Relaxed surfaces of SnBi2Zn13O8F24 (P2/m)

Miller indices refer to the conventional cell with roughly a = 37.7 Å, b = 3.2 Å, c = 4.7 Å, beta = 90.2°. A slab's termination, or an adsorbate's site, needn't be the most stable one. Unless it was free, the lattice is the bulk crystal's, which may come from another functional.

A (801) slab (8 Bi, 96 F, 32 O, 4 Sn and 52 Zn atoms), relaxed in r2SCAN+rVV10 with the first 80 atoms held:
192
Lattice="3.1945 0 0 0 52.8518 0 0 0 27.407" pbc="T T F"
O 1.597 32.054 11.844
Zn 0 33.27 11.806
Zn 1.597 36.612 11.845
F 1.597 38.608 11.836
Bi 1.597 30.062 11.86
F 1.597 34.613 11.932
Zn 0 39.892 11.879
F 1.597 41.184 11.904
Zn 1.597 43.18 11.921
Zn 0 0.18 12.041
F 1.597 1.469 12.028
Sn 0 26.605 12.041
O 1.597 27.9 12.02
F 1.597 45.175 11.962
Zn 0 46.463 11.96
F 1.597 47.753 11.952
Zn 1.597 49.748 12.001
Zn 1.597 3.463 12.082
F 1.597 5.457 12.13
Zn 0 6.748 12.123
F 1.597 8.036 12.121
O 1.597 25.31 12.062
F 1.597 51.742 12.055
Zn 1.597 10.03 12.161
F 1.597 12.027 12.179
Zn 0 13.319 12.203
F 1.597 14.603 12.247
Zn 1.597 16.599 12.238
F 1.597 18.598 12.151
O 1.597 21.157 12.239
Bi 1.597 23.149 12.222
Zn 0 19.941 12.277
F 0 36.709 13.128
F 0 43.195 13.208
O 0 29.895 13.304
F 0 49.738 13.29
F 0 3.451 13.372
F 0 10.035 13.452
F 0 16.657 13.528
O 0 23.402 13.522
O 0 33.134 13.885
F 0 39.879 13.879
F 0 0.234 14.035
F 0 46.502 13.955
F 0 6.798 14.117
O 0 26.641 14.103
F 0 13.341 14.199
F 0 19.827 14.279
Zn 0 36.596 15.13
Bi 1.597 33.387 15.185
O 1.597 35.38 15.168
Zn 1.597 39.938 15.169
F 1.597 41.934 15.16
Zn 0 43.218 15.204
F 1.597 44.51 15.228
Zn 1.597 46.506 15.246
Zn 1.597 0.222 15.325
O 1.597 31.226 15.345
F 1.597 37.938 15.256
F 1.597 48.501 15.286
Zn 0 49.789 15.284
F 1.597 51.079 15.277
F 1.597 2.216 15.379
Zn 0 3.505 15.366
F 1.597 4.795 15.352
Zn 1.597 6.789 15.406
Zn 0 10.073 15.447
F 1.597 11.361 15.445
O 1.597 28.636 15.387
Sn 0 29.931 15.366
F 1.597 8.783 15.455
Zn 1.597 13.356 15.486
F 1.597 15.353 15.503
Zn 0 16.644 15.528
F 1.597 21.924 15.475
Bi 1.597 26.475 15.547
F 1.597 17.928 15.571
Zn 1.597 19.924 15.562
Zn 0 23.266 15.601
O 1.597 24.482 15.563
O 0 26.453 7.17
F 0 33.179 7.292
O 0 19.952 7.408
F 0 39.84 7.352
F 0 46.473 7.429
F 0 0.201 7.509
F 0 6.742 7.588
F 0 13.257 7.674
O 1.597 28.766 8.312
F 1.597 35.374 8.303
Bi 1.597 26.743 8.431
Zn 1.597 33.297 8.398
O 1.597 22.032 8.523
O 1.597 24.537 8.528
F 1.597 37.8 8.503
Zn 1.597 39.883 8.464
F 1.597 41.955 8.455
F 1.597 44.386 8.508
Zn 1.597 46.46 8.539
Zn 1.597 0.173 8.618
Zn 0 29.936 8.566
F 1.597 31.226 8.575
Zn 0 36.579 8.611
F 1.597 48.529 8.579
F 1.597 50.956 8.57
F 1.597 2.238 8.671
F 1.597 4.662 8.654
Zn 1.597 6.728 8.697
F 1.597 8.783 8.744
F 1.597 11.201 8.738
O 1.597 17.681 8.709
Bi 1.597 19.709 8.72
Zn 0 43.171 8.686
Zn 1.597 13.262 8.793
Sn 0 23.245 8.772
Zn 0 49.744 8.77
Zn 0 3.453 8.853
Zn 0 10 8.935
F 1.597 15.267 8.921
Zn 0 16.552 8.997
F 0 33.453 9.814
O 0 26.591 9.938
F 0 39.916 9.883
F 0 0.148 10.046
F 0 46.445 9.964
F 0 6.711 10.128
O 0 20.011 10.121
F 0 13.226 10.216
O 0 29.768 10.564
F 0 36.528 10.561
F 0 43.174 10.633
F 0 49.77 10.718
F 0 3.483 10.801
O 0 23.34 10.769
F 0 10.02 10.882
F 0 16.549 10.981
F 0 39.988 16.426
F 0 46.516 16.525
F 0 0.202 16.606
O 0 33.196 16.638
F 0 6.767 16.689
F 0 13.362 16.774
F 0 20.008 16.846
O 0 26.768 16.843
F 0 43.311 17.191
O 0 36.525 17.286
F 0 49.825 17.279
F 0 3.537 17.361
F 0 10.091 17.443
F 0 16.62 17.524
O 0 29.946 17.469
F 0 23.083 17.593
Zn 0 39.984 18.41
F 1.597 41.269 18.486
Zn 0 46.537 18.472
Zn 0 0.232 18.554
Zn 0 6.793 18.637
Sn 0 33.291 18.635
Zn 1.597 43.274 18.614
F 1.597 1.447 18.736
Zn 0 13.366 18.721
Bi 1.597 36.827 18.687
O 1.597 38.855 18.698
F 1.597 45.335 18.669
F 1.597 47.753 18.663
Zn 1.597 49.809 18.71
Zn 1.597 3.511 18.789
F 1.597 5.58 18.837
F 1.597 8.007 18.828
Zn 0 19.957 18.796
F 1.597 25.311 18.832
Zn 0 26.6 18.841
F 1.597 51.874 18.753
Zn 1.597 10.077 18.868
F 1.597 12.151 18.899
Zn 1.597 16.653 18.943
F 1.597 18.736 18.904
O 1.597 31.999 18.879
O 1.597 34.504 18.884
F 1.597 14.581 18.952
Zn 1.597 23.239 19.009
Bi 1.597 29.794 18.976
F 1.597 21.162 19.104
O 1.597 27.771 19.095
F 0 43.279 19.733
F 0 49.795 19.819
F 0 3.484 19.898
F 0 10.063 19.978
O 0 36.584 19.999
F 0 16.696 20.055
F 0 23.358 20.115
O 0 30.083 20.237

A (100) slab (2 Bi, 24 F, 8 O, 1 Sn and 13 Zn atoms), relaxed in r2SCAN+rVV10 with the first 36 atoms held:
48
Lattice="3.1945 0 0 0 4.7022 0 0 0 51.3671" pbc="T T F"
F 0 1.567 11.813
Zn 1.597 2.471 12.734
F 0 3.375 13.653
F 1.597 1.026 14.11
Zn 0 0.118 15.027
F 1.597 3.911 15.939
F 0 1.556 16.411
Zn 1.597 2.472 17.321
F 0 3.392 18.22
F 1.597 1.048 18.72
Zn 0 0.116 19.616
F 1.597 3.88 20.493
F 0 1.521 21.039
Zn 1.597 2.474 21.91
F 0 3.451 22.749
F 1.597 1.122 23.385
Zn 0 0.084 24.245
O 1.597 3.953 25.132
O 0 1.458 25.812
Bi 1.597 2.555 26.552
O 0 3.458 27.691
O 1.597 1.139 28.193
Sn 0 0.238 29.123
O 1.597 4.04 30.054
O 0 1.721 30.556
Bi 1.597 2.624 31.695
O 0 3.722 32.435
O 1.597 1.226 33.115
Zn 0 0.393 34.001
F 1.597 4.057 34.861
F 0 1.729 35.498
Zn 1.597 2.705 36.337
F 0 3.658 37.208
F 1.597 1.299 37.754
Zn 0 0.36 38.631
F 1.597 4.132 39.527
F 0 1.877 7.137
Zn 1.597 2.421 8.1
F 0 3.494 8.975
F 1.597 1.073 9.545
Zn 0 0.124 10.438
F 1.597 3.91 11.347
F 0 1.774 40.047
Zn 1.597 2.712 40.931
F 0 3.681 41.803
F 1.597 1.399 42.411
Zn 0 0.31 43.266
F 1.597 4.451 44.22

A (201) slab (6 Bi, 72 F, 24 O, 3 Sn and 39 Zn atoms), relaxed in r2SCAN+rVV10:
144
Lattice="3.1945 0 0 0 38.472 0 0 0 31.9373" pbc="T T F"
O 0 5.587 6.989
F 1.597 16.177 7.162
Zn 0 16.996 7.946
Bi 1.597 5.482 8.327
F 1.597 11.66 8.318
F 1.597 18.209 8.511
F 0 20.621 8.641
Zn 0 12.491 9.085
O 1.597 7.285 9.206
O 0 4.543 9.439
Zn 1.597 19.944 9.528
F 1.597 13.722 9.641
F 0 16.054 9.694
F 0 34.55 9.897
Zn 0 8.074 10.168
O 1.597 2.333 10.574
F 1.597 9.235 10.745
F 0 19.201 10.735
F 0 11.533 10.826
Zn 1.597 15.375 10.772
F 1.597 21.616 10.757
F 0 30.406 10.995
Zn 1.597 34.347 10.98
Sn 0 3.312 11.208
Zn 0 22.568 11.542
O 0 6.949 11.794
F 0 14.64 11.842
F 1.597 17.04 11.845
O 1.597 4.553 11.902
Zn 1.597 10.882 11.945
F 1.597 23.755 11.911
F 1.597 36.12 11.913
Zn 1.597 29.988 12.035
F 0 26.12 12.156
F 0 33.672 12.176
Zn 0 18.206 12.432
Zn 0 37.168 12.757
Bi 1.597 6.329 13.01
F 0 10.16 12.987
F 1.597 12.566 12.959
O 1.597 38.322 13.026
O 0 2.421 13.12
F 1.597 19.289 13.128
Zn 1.597 25.461 13.078
F 0 29.125 13.081
F 0 21.623 13.238
F 1.597 31.58 13.227
Zn 0 13.71 13.592
Zn 0 32.677 13.897
O 1.597 7.99 14.119
Bi 1.597 1.493 14.199
O 0 5.456 14.158
F 1.597 14.797 14.226
F 0 17.188 14.182
F 0 24.597 14.182
Zn 1.597 20.88 14.33
F 1.597 27.046 14.33
F 0 36.133 14.438
F 1.597 33.802 14.544
Zn 0 9.047 14.697
Zn 0 28.192 14.826
O 1.597 3.339 15.342
F 0 12.607 15.263
Zn 1.597 16.518 15.267
F 0 20.132 15.322
O 0 0.894 15.397
F 1.597 10.204 15.403
F 1.597 22.55 15.393
F 1.597 29.344 15.475
F 0 31.685 15.61
Zn 1.597 35.479 15.589
Sn 0 4.481 15.969
Zn 0 23.717 15.969
Zn 1.597 11.955 16.348
F 0 15.749 16.328
O 0 8.068 16.54
F 1.597 18.091 16.463
F 1.597 24.885 16.545
F 1.597 37.231 16.534
O 1.597 5.623 16.595
F 0 27.302 16.616
Zn 1.597 30.917 16.67
F 0 34.828 16.674
Zn 0 19.243 17.111
Zn 0 38.388 17.24
F 1.597 13.633 17.393
F 0 11.301 17.5
F 1.597 20.389 17.607
Zn 1.597 26.555 17.607
Bi 1.597 7.469 17.738
F 1.597 32.638 17.711
O 1.597 0.972 17.818
O 0 3.506 17.779
F 0 22.838 17.755
F 0 30.246 17.755
Zn 0 14.757 18.04
Zn 0 33.725 18.345
F 1.597 15.855 18.711
F 0 25.812 18.699
O 0 6.542 18.817
F 1.597 28.146 18.809
Bi 1.597 2.634 18.927
O 1.597 9.112 18.911
F 0 18.31 18.856
Zn 1.597 21.973 18.859
F 1.597 34.869 18.979
F 0 37.275 18.95
Zn 0 10.267 19.18
Zn 0 29.228 19.506
F 0 13.762 19.761
F 0 21.315 19.781
Zn 1.597 17.447 19.903
O 1.597 4.41 20.036
F 1.597 11.314 20.024
F 1.597 23.68 20.026
Zn 1.597 36.553 19.993
O 0 2.013 20.143
F 1.597 30.395 20.092
F 0 32.795 20.096
Zn 0 24.867 20.395
Sn 0 5.651 20.729
F 0 17.029 20.943
Zn 1.597 13.088 20.957
F 0 35.901 21.112
F 1.597 25.819 21.181
F 0 28.233 21.202
Zn 1.597 32.06 21.165
F 1.597 38.199 21.192
O 1.597 6.629 21.363
Zn 0 0.888 21.77
F 0 12.885 22.04
F 0 31.38 22.243
F 1.597 33.713 22.296
Zn 1.597 27.49 22.409
O 0 4.42 22.498
O 1.597 1.678 22.731
Zn 0 34.943 22.852
F 0 26.814 23.296
F 1.597 29.225 23.426
Bi 1.597 3.48 23.61
F 1.597 35.774 23.619
Zn 0 30.438 23.991
F 1.597 31.258 24.775
O 0 3.376 24.948

A (100) slab (4 Bi, 48 F, 16 O, 2 Sn and 26 Zn atoms), relaxed in r2SCAN+rVV10:
96
Lattice="4.7022 0 0 0 6.3891 0 0 0 51.8242" pbc="T T F"
F 3.629 1.642 7.935
F 3.629 4.747 7.935
Zn 4.408 0 8.187
F 1.535 0 8.613
F 1.315 3.195 8.783
Zn 2.38 1.731 9.443
Zn 2.38 4.658 9.443
F 3.565 0 10.176
F 3.421 3.195 10.43
F 1.107 1.546 10.972
F 1.107 4.843 10.972
Zn 0.098 0 11.832
Zn 0.15 3.195 11.775
F 3.86 1.587 12.662
F 3.86 4.803 12.662
F 1.513 3.195 13.223
F 1.513 0 13.258
Zn 2.47 1.598 14.101
Zn 2.47 4.791 14.101
F 3.427 0 14.973
F 3.421 3.195 14.966
F 1.073 1.602 15.53
F 1.073 4.787 15.53
Zn 0.121 0 16.398
Zn 0.116 3.195 16.4
F 3.863 1.598 17.259
F 3.863 4.791 17.259
F 1.509 0 17.836
F 1.507 3.195 17.839
Zn 2.473 1.598 18.695
Zn 2.473 4.792 18.695
F 3.458 0 19.525
F 3.458 3.195 19.526
F 1.128 1.597 20.179
F 1.128 4.792 20.179
Zn 0.082 0 21.031
Zn 0.084 3.195 21.03
O 3.947 1.598 21.913
O 3.947 4.791 21.913
O 1.455 0 22.601
O 1.455 3.195 22.602
Bi 2.555 1.597 23.339
Bi 2.555 4.792 23.339
O 3.461 0 24.475
O 3.461 3.195 24.475
O 1.142 1.597 24.984
O 1.142 4.792 24.984
Sn 0.238 0 25.912
Sn 0.239 3.195 25.912
O 4.037 1.597 26.841
O 4.037 4.792 26.841
O 1.718 0 27.349
O 1.718 3.195 27.349
Bi 2.625 1.597 28.485
Bi 2.625 4.792 28.485
O 3.725 0 29.222
O 3.724 3.195 29.223
O 1.232 1.597 29.912
O 1.232 4.792 29.912
Zn 0.393 0 30.794
Zn 0.395 3.195 30.793
F 4.051 1.598 31.646
F 4.051 4.791 31.646
F 1.721 0 32.299
F 1.722 3.195 32.299
Zn 2.706 1.597 33.129
Zn 2.706 4.792 33.129
F 3.672 0 33.985
F 3.671 3.195 33.988
F 1.316 1.597 34.565
F 1.316 4.792 34.565
Zn 0.361 0 35.424
Zn 0.356 3.195 35.426
F 4.106 1.593 36.294
F 4.106 4.796 36.294
F 1.759 0 36.858
F 1.752 3.195 36.851
Zn 2.71 1.597 37.723
Zn 2.71 4.793 37.723
F 3.667 0 38.601
F 3.666 3.195 38.567
F 1.319 1.608 39.162
F 1.319 4.781 39.162
Zn 0.327 0 40.049
Zn 0.379 3.195 39.992
F 4.073 1.648 40.852
F 4.073 4.741 40.852
F 1.758 0 41.394
F 1.614 3.195 41.648
Zn 2.799 1.464 42.381
Zn 2.799 4.925 42.381
F 3.864 0 43.041
F 3.644 3.195 43.211
Zn 0.772 3.195 43.637
F 1.55 1.553 43.889
F 1.55 4.836 43.889

A (801) slab (12 Bi, 144 F, 48 O, 6 Sn and 78 Zn atoms), relaxed in r2SCAN+rVV10 with the first 96 atoms held:
288
Lattice="3.1945 0 0 0 52.8518 0 0 0 34.0556" pbc="T T F"
O 0 33.134 13.885
F 0 39.879 13.879
F 0 0.234 14.035
F 0 46.502 13.955
F 0 6.798 14.117
O 0 26.641 14.103
F 0 13.341 14.199
F 0 19.827 14.279
Zn 0 36.596 15.13
Bi 1.597 33.387 15.185
O 1.597 35.38 15.168
Zn 1.597 39.938 15.169
F 1.597 41.934 15.16
Zn 0 43.218 15.204
F 1.597 44.51 15.228
Zn 1.597 46.506 15.246
Zn 1.597 0.222 15.325
O 1.597 31.226 15.345
F 1.597 37.938 15.256
F 1.597 48.501 15.286
Zn 0 49.789 15.284
F 1.597 51.079 15.277
F 1.597 2.216 15.379
Zn 0 3.505 15.366
F 1.597 4.795 15.352
Zn 1.597 6.789 15.406
Zn 0 10.073 15.447
F 1.597 11.361 15.445
O 1.597 28.636 15.387
Sn 0 29.931 15.366
F 1.597 8.783 15.455
Zn 1.597 13.356 15.486
F 1.597 15.353 15.503
Zn 0 16.644 15.528
F 1.597 21.924 15.475
Bi 1.597 26.475 15.547
F 1.597 17.928 15.571
Zn 1.597 19.924 15.562
Zn 0 23.266 15.601
O 1.597 24.482 15.563
F 0 40.035 16.452
F 0 46.521 16.533
F 0 0.212 16.614
O 0 33.221 16.629
F 0 6.776 16.696
F 0 13.36 16.776
O 0 26.728 16.846
F 0 19.983 16.853
O 0 36.46 17.21
F 0 43.205 17.203
F 0 49.827 17.279
F 0 3.56 17.36
F 0 10.124 17.441
O 0 29.967 17.427
F 0 16.667 17.523
F 0 23.153 17.603
Bi 1.597 36.713 18.509
O 1.597 38.706 18.493
Zn 0 39.921 18.455
Zn 1.597 43.264 18.493
F 1.597 45.26 18.485
Zn 0 46.543 18.528
Zn 0 0.263 18.608
F 1.597 1.553 18.601
Zn 1.597 3.547 18.65
F 1.597 41.264 18.581
F 1.597 47.835 18.553
Zn 1.597 49.832 18.57
F 1.597 51.826 18.61
F 1.597 5.541 18.704
Zn 0 6.831 18.69
F 1.597 8.12 18.676
Zn 1.597 10.114 18.73
O 1.597 31.962 18.711
Sn 0 33.257 18.69
O 1.597 34.552 18.669
F 1.597 12.109 18.779
Zn 0 13.399 18.772
F 1.597 14.687 18.769
Zn 1.597 16.682 18.81
F 1.597 18.678 18.827
F 1.597 25.25 18.799
Zn 0 19.97 18.852
F 1.597 21.254 18.895
Zn 1.597 23.25 18.887
Zn 0 26.592 18.925
O 1.597 27.808 18.887
Bi 1.597 29.801 18.871
F 0 43.361 19.777
F 0 3.538 19.938
F 0 49.847 19.857
F 0 10.102 20.02
O 0 36.547 19.953
F 0 16.686 20.101
F 0 23.309 20.177
O 0 30.053 20.17
O 0 26.428 7.16
F 0 33.185 7.277
F 0 39.833 7.343
O 0 19.947 7.372
F 0 46.469 7.415
F 0 0.208 7.493
F 0 6.768 7.574
F 0 13.307 7.667
O 1.597 28.752 8.313
F 1.597 35.385 8.316
Bi 1.597 26.726 8.419
Zn 1.597 33.299 8.379
Zn 1.597 39.892 8.45
F 1.597 41.965 8.46
Zn 1.597 46.47 8.522
Zn 1.597 0.181 8.599
O 1.597 22.009 8.566
O 1.597 24.518 8.556
Zn 0 29.924 8.587
F 1.597 31.222 8.576
F 1.597 37.814 8.559
F 1.597 44.397 8.553
F 1.597 48.535 8.596
F 1.597 50.965 8.593
F 1.597 2.239 8.706
F 1.597 4.665 8.655
Zn 1.597 6.727 8.68
F 1.597 11.194 8.71
O 1.597 17.658 8.678
Bi 1.597 19.687 8.678
Zn 0 36.581 8.661
Zn 0 43.178 8.73
F 1.597 8.776 8.811
Zn 1.597 13.252 8.779
Sn 0 23.228 8.826
Zn 0 49.753 8.813
Zn 0 3.458 8.897
Zn 0 9.999 8.981
F 1.597 15.25 9.012
Zn 0 16.54 9.028
F 0 33.482 9.795
O 0 26.585 9.92
F 0 39.962 9.873
F 0 0.15 10.032
F 0 46.469 9.952
F 0 6.68 10.113
O 0 19.95 10.087
F 0 13.149 10.21
O 0 29.763 10.582
F 0 36.516 10.607
F 0 43.168 10.673
F 0 3.5 10.839
O 0 23.318 10.818
F 0 49.776 10.755
F 0 10.054 10.922
F 0 16.588 11.011
O 1.597 32.046 11.815
Zn 0 33.283 11.771
F 1.597 38.609 11.816
Bi 1.597 30.057 11.884
Zn 1.597 36.621 11.911
Zn 0 39.912 11.851
F 1.597 41.205 11.942
Zn 0 46.482 11.931
Zn 0 0.192 12.011
F 1.597 1.488 12.035
O 1.597 25.292 12.036
Sn 0 26.594 12.015
O 1.597 27.891 12.01
F 1.597 34.621 11.978
Zn 1.597 43.195 11.984
F 1.597 45.179 11.958
F 1.597 47.777 11.973
Zn 1.597 3.471 12.147
Zn 0 6.748 12.092
F 1.597 8.042 12.108
Zn 1.597 49.763 12.065
F 1.597 51.746 12.067
F 1.597 5.452 12.163
Zn 1.597 10.024 12.229
Zn 0 13.294 12.176
F 1.597 14.592 12.219
F 1.597 18.592 12.191
Zn 0 19.892 12.186
O 1.597 21.146 12.198
F 1.597 11.999 12.268
Zn 1.597 16.58 12.282
Bi 1.597 23.126 12.283
F 0 36.741 13.149
F 0 43.212 13.227
O 0 29.888 13.308
F 0 49.743 13.309
F 0 3.441 13.392
F 0 9.99 13.477
F 0 16.637 13.549
O 0 23.423 13.555
O 0 39.764 20.501
F 0 46.551 20.507
F 0 0.346 20.579
F 0 6.895 20.663
F 0 13.445 20.747
O 0 33.3 20.748
F 0 19.976 20.829
F 0 26.447 20.907
Zn 1.597 0.312 21.826
Bi 1.597 40.062 21.773
Zn 1.597 46.607 21.773
F 1.597 48.595 21.837
F 1.597 51.189 21.787
F 1.597 2.294 21.947
F 1.597 4.884 21.892
Zn 1.597 6.865 21.909
O 1.597 42.042 21.857
Zn 0 43.296 21.87
F 1.597 44.596 21.864
Zn 0 49.894 21.88
Zn 0 3.589 21.964
F 1.597 8.848 22.021
Zn 0 10.144 22.045
F 1.597 11.442 21.988
Zn 1.597 13.425 21.991
O 1.597 35.297 22.045
Sn 0 36.594 22.041
O 1.597 37.896 22.02
F 1.597 15.411 22.083
Zn 0 16.706 22.125
F 1.597 18.008 22.098
Zn 1.597 19.992 22.072
F 1.597 21.983 22.114
Zn 1.597 26.567 22.145
F 1.597 28.567 22.077
Zn 0 23.276 22.205
F 1.597 24.579 22.24
O 1.597 31.142 22.241
Bi 1.597 33.131 22.171
Zn 0 29.904 22.285
F 0 46.599 23.045
F 0 0.282 23.134
F 0 6.836 23.217
O 0 39.87 23.238
F 0 13.412 23.3
F 0 20.02 23.382
F 0 26.672 23.449
O 0 33.425 23.473
F 0 50.039 23.846
F 0 3.656 23.942
F 0 10.187 24.023
O 0 43.238 23.969
F 0 16.719 24.104
O 0 36.603 24.135
F 0 23.226 24.182
F 0 29.706 24.26
Zn 0 46.648 25.028
F 1.597 47.938 25.044
Zn 0 0.337 25.075
F 1.597 1.56 25.244
Zn 0 6.878 25.159
Zn 0 13.435 25.243
Sn 0 39.96 25.229
F 1.597 8.097 25.35
Zn 0 20.01 25.326
Zn 1.597 49.935 25.277
F 1.597 51.994 25.346
Zn 1.597 3.609 25.376
F 1.597 5.672 25.4
Zn 0 26.607 25.395
Bi 1.597 43.5 25.378
O 1.597 45.53 25.378
Zn 1.597 10.155 25.457
F 1.597 12.223 25.462
F 1.597 14.652 25.46
Zn 1.597 16.717 25.534
F 1.597 18.79 25.503
F 1.597 25.374 25.497
F 1.597 31.966 25.479
Zn 0 33.264 25.469
O 1.597 38.67 25.5
O 1.597 41.179 25.49
F 1.597 21.222 25.596
Zn 1.597 23.296 25.606
Bi 1.597 36.462 25.636
F 1.597 27.803 25.74
Zn 1.597 29.889 25.677
O 1.597 34.436 25.742
F 0 49.881 26.389
F 0 3.568 26.482
F 0 10.128 26.562
F 0 16.719 26.641
F 0 23.354 26.713
O 0 43.241 26.684
F 0 30.003 26.779
O 0 36.76 26.896
